Relaxed structures: HfSe3 on HfNCl

In the stack, the two sheets are strained by up to about 3% to share a cell.

The stack (Cl22Hf34N22Se36), relaxed in r2SCAN+rVV10:
114
Lattice="9.3189 0 0 0.5161 12.9885 0 0 0 29.8245" pbc="T T F"
Cl 3.992 0.791 6.998
Cl 0.649 1.968 6.999
Cl 6.629 3.149 6.998
Cl 3.288 4.332 7
Cl 9.265 5.509 6.998
Cl 5.925 6.692 7
Cl 2.58 7.874 6.999
Cl 8.561 9.054 7
Cl 5.214 10.234 6.999
Cl 1.875 11.413 6.998
Cl 7.85 12.595 7
Hf 0 0 8.802
Hf 5.977 1.181 8.802
Hf 2.635 2.361 8.802
Hf 8.611 3.541 8.801
Hf 5.271 4.723 8.802
Hf 1.928 5.903 8.8
Hf 7.906 7.084 8.8
Hf 4.564 8.266 8.8
Hf 1.222 9.447 8.801
Hf 7.199 10.628 8.801
Hf 3.858 11.808 8.801
N 7.281 5.118 9.25
N 3.938 6.299 9.249
N 0.597 7.48 9.248
N 6.574 8.662 9.249
N 3.232 9.843 9.249
N 2.01 0.396 9.251
N 7.986 1.576 9.252
N 4.645 2.757 9.251
N 1.302 3.937 9.25
N 9.209 11.024 9.25
N 5.867 12.205 9.25
N 9.303 -0.001 10.962
N 5.961 1.179 10.963
N 2.619 2.359 10.962
N 8.594 3.539 10.962
N 5.254 4.721 10.962
N 1.91 5.9 10.958
N 7.889 7.081 10.957
N 4.547 8.263 10.958
N 1.205 9.444 10.958
N 7.183 10.626 10.959
N 3.842 11.807 10.961
Hf 1.993 0.394 11.411
Hf 7.97 1.574 11.412
Hf 4.629 2.755 11.411
Hf 1.285 3.936 11.409
Hf 7.264 5.117 11.41
Hf 3.921 6.298 11.406
Hf 0.58 7.478 11.405
Hf 6.557 8.659 11.406
Hf 3.215 9.84 11.406
Hf 9.192 11.021 11.408
Hf 5.852 12.202 11.41
Cl 3.979 0.786 13.219
Cl 0.631 1.965 13.222
Cl 6.606 3.151 13.22
Cl 3.262 4.334 13.212
Cl 9.24 5.51 13.209
Cl 5.904 6.698 13.207
Cl 2.563 7.872 13.195
Cl 8.541 9.048 13.199
Cl 5.207 10.231 13.202
Cl 1.863 11.407 13.21
Cl 7.838 12.588 13.219
Se 2.258 1.222 16.66
Se 7.151 1.492 16.659
Se 8.553 3.388 16.657
Se 4.137 3.649 16.672
Se 5.536 5.548 16.665
Se 1.118 5.821 16.664
Se 2.519 7.72 16.693
Se 7.409 7.988 16.656
Se 8.814 9.885 16.674
Se 4.381 10.152 16.677
Se 5.793 12.042 16.653
Se 1.361 12.322 16.674
Hf 9.363 1.361 18.28
Hf 6.345 3.521 18.281
Hf 3.324 5.683 18.285
Hf 9.62 7.85 18.284
Hf 6.6 10.017 18.281
Hf 3.581 12.184 18.281
Se 4.704 1.357 19.245
Se 1.684 3.522 19.245
Se 7.982 5.686 19.245
Se 4.962 7.852 19.245
Se 1.942 10.017 19.246
Se 8.24 12.181 19.246
Se 1.554 0.275 20.247
Se 7.853 2.44 20.248
Se 4.834 4.604 20.249
Se 1.812 6.769 20.248
Se 8.11 8.934 20.248
Se 5.092 11.1 20.248
Hf 6.214 0.275 21.211
Hf 3.194 2.44 21.211
Hf 9.492 4.604 21.211
Hf 6.472 6.769 21.211
Hf 3.452 8.934 21.211
Hf 9.75 11.099 21.211
Se 8.427 0.138 22.828
Se 4 0.41 22.827
Se 5.406 2.304 22.829
Se 0.982 2.575 22.828
Se 2.385 4.471 22.828
Se 7.279 4.74 22.828
Se 8.685 6.632 22.828
Se 4.258 6.905 22.827
Se 5.664 8.798 22.829
Se 1.24 9.069 22.828
Se 2.643 10.965 22.828
Se 7.537 11.234 22.828
